Relaxed surfaces of HfTa3C4 (R-3m)

Miller indices refer to the conventional cell with roughly a = 3.2 Å, c = 31.2 Å. A slab's termination, or an adsorbate's site, needn't be the most stable one. Unless it was free, the lattice is the bulk crystal's, which may come from another functional.

A (01-18) slab (20 C, 5 Hf and 15 Ta atoms), relaxed in r2SCAN:
40
Lattice="3.1835 0 0 0 12.736 0 0 0 24.0859" pbc="T T F"
C 0 3.105 7.473
C 0 6.45 7.511
C 0 9.568 7.506
C 0 12.714 7.51
Hf 1.592 4.793 7.561
Ta 1.592 1.543 7.661
Ta 1.592 8.009 7.707
Ta 1.592 11.13 7.71
C 1.592 1.544 9.731
Hf 0 3.219 9.819
C 1.592 4.839 9.785
Ta 0 6.397 9.797
C 1.592 7.981 9.808
Ta 0 9.559 9.818
C 1.592 11.126 9.789
Ta 0 12.683 9.826
Hf 1.592 1.595 12.043
C 0 6.4 12.031
Ta 1.592 7.963 12.043
Ta 1.592 11.103 12.006
C 0 12.685 12.022
C 0 3.242 12.064
Ta 1.592 4.824 12.079
C 0 9.527 12.055
Ta 0 3.244 14.26
C 1.592 4.801 14.297
Ta 0 6.368 14.268
C 1.592 7.946 14.278
Ta 0 9.53 14.289
C 1.592 11.088 14.301
Hf 0 12.707 14.267
C 1.592 1.647 14.355
Ta 1.592 1.647 16.425
Ta 1.592 4.797 16.376
Ta 1.592 7.917 16.379
Hf 1.592 11.134 16.525
C 0 0.086 16.613
C 0 3.213 16.576
C 0 6.359 16.579
C 0 9.477 16.575

A (0 1 -1 11) slab (48 C, 12 Hf and 36 Ta atoms), relaxed in r2SCAN:
96
Lattice="6.367 0 0 1.5918 14.5033 0 0 0 26.8615" pbc="T T F"
Ta 6.369 11.533 7.613
C 1.497 12.84 7.734
C 4.872 12.84 7.739
Ta 3.184 14.284 8.115
C 3.177 1.373 8.17
C 6.374 1.372 8.189
Ta 6.366 14.436 8.162
Hf 1.592 3.004 8.535
Hf 4.776 3.04 8.551
C 3.181 4.636 8.736
C 6.37 4.634 8.732
Ta 1.591 6.132 9.167
Ta 4.779 6.141 9.171
C 3.184 7.704 9.184
C 6.366 7.681 9.191
Ta 1.612 9.177 9.591
Ta 4.752 9.18 9.595
C 6.369 10.817 9.595
C 3.182 10.77 9.716
Ta 1.648 12.294 9.925
Ta 4.718 12.288 9.914
C 3.182 13.935 10.145
C 6.368 13.982 10.174
Hf 3.177 1.088 10.523
Hf 6.376 1.087 10.514
C 1.591 2.69 10.738
C 4.777 2.693 10.747
Ta 3.182 4.223 11.003
Ta 6.369 4.23 11
C 1.587 5.785 11.234
C 4.782 5.785 11.234
Ta 3.182 7.319 11.501
Ta 6.369 7.343 11.485
C 1.591 8.902 11.662
C 4.777 8.901 11.661
Ta 6.364 10.51 11.838
Ta 3.185 10.444 11.985
C 1.591 12.007 12.144
C 4.777 12.005 12.142
Hf 3.183 13.61 12.414
Hf 6.37 13.627 12.429
C 3.186 0.741 12.731
C 6.367 0.753 12.756
Ta 1.583 2.304 12.977
Ta 4.787 2.301 12.975
C 3.183 3.868 13.186
C 6.368 3.869 13.192
Ta 1.6 5.422 13.436
Ta 4.767 5.419 13.426
C 3.184 6.973 13.676
C 6.366 6.973 13.67
Ta 1.58 8.541 13.887
Ta 4.784 8.538 13.885
C 3.181 10.1 14.13
C 6.367 10.089 14.106
Hf 1.589 11.718 14.432
Hf 4.776 11.735 14.448
C 3.182 13.34 14.72
C 6.368 13.338 14.718
Ta 3.182 0.398 14.877
Ta 6.37 0.331 15.024
C 1.59 1.941 15.2
C 4.776 1.94 15.199
Ta 3.185 3.523 15.36
Ta 6.365 3.499 15.376
C 1.585 5.057 15.628
C 4.78 5.056 15.628
Ta 3.185 6.618 15.859
Ta 6.365 6.612 15.861
C 1.59 8.149 16.115
C 4.776 8.152 16.123
Hf 3.19 9.754 16.339
Hf 6.358 9.755 16.347
C 1.59 11.363 16.688
C 4.777 11.41 16.716
Ta 3.241 13.057 16.948
Ta 6.311 13.051 16.936
C 3.185 0.072 17.145
C 6.365 0.024 17.266
Ta 1.615 1.662 17.267
Ta 4.755 1.665 17.27
C 3.183 3.137 17.677
C 6.368 3.16 17.671
Ta 1.588 4.701 17.691
Ta 4.776 4.709 17.694
C 3.187 6.206 18.126
C 6.364 6.208 18.129
Hf 1.591 7.802 18.311
Hf 4.775 7.837 18.327
C 3.19 9.468 18.692
C 6.36 9.47 18.672
Ta 1.593 10.909 18.699
Ta 4.775 11.06 18.746
C 3.087 12.505 19.122
C 6.462 12.505 19.127
Ta 1.59 13.812 19.249
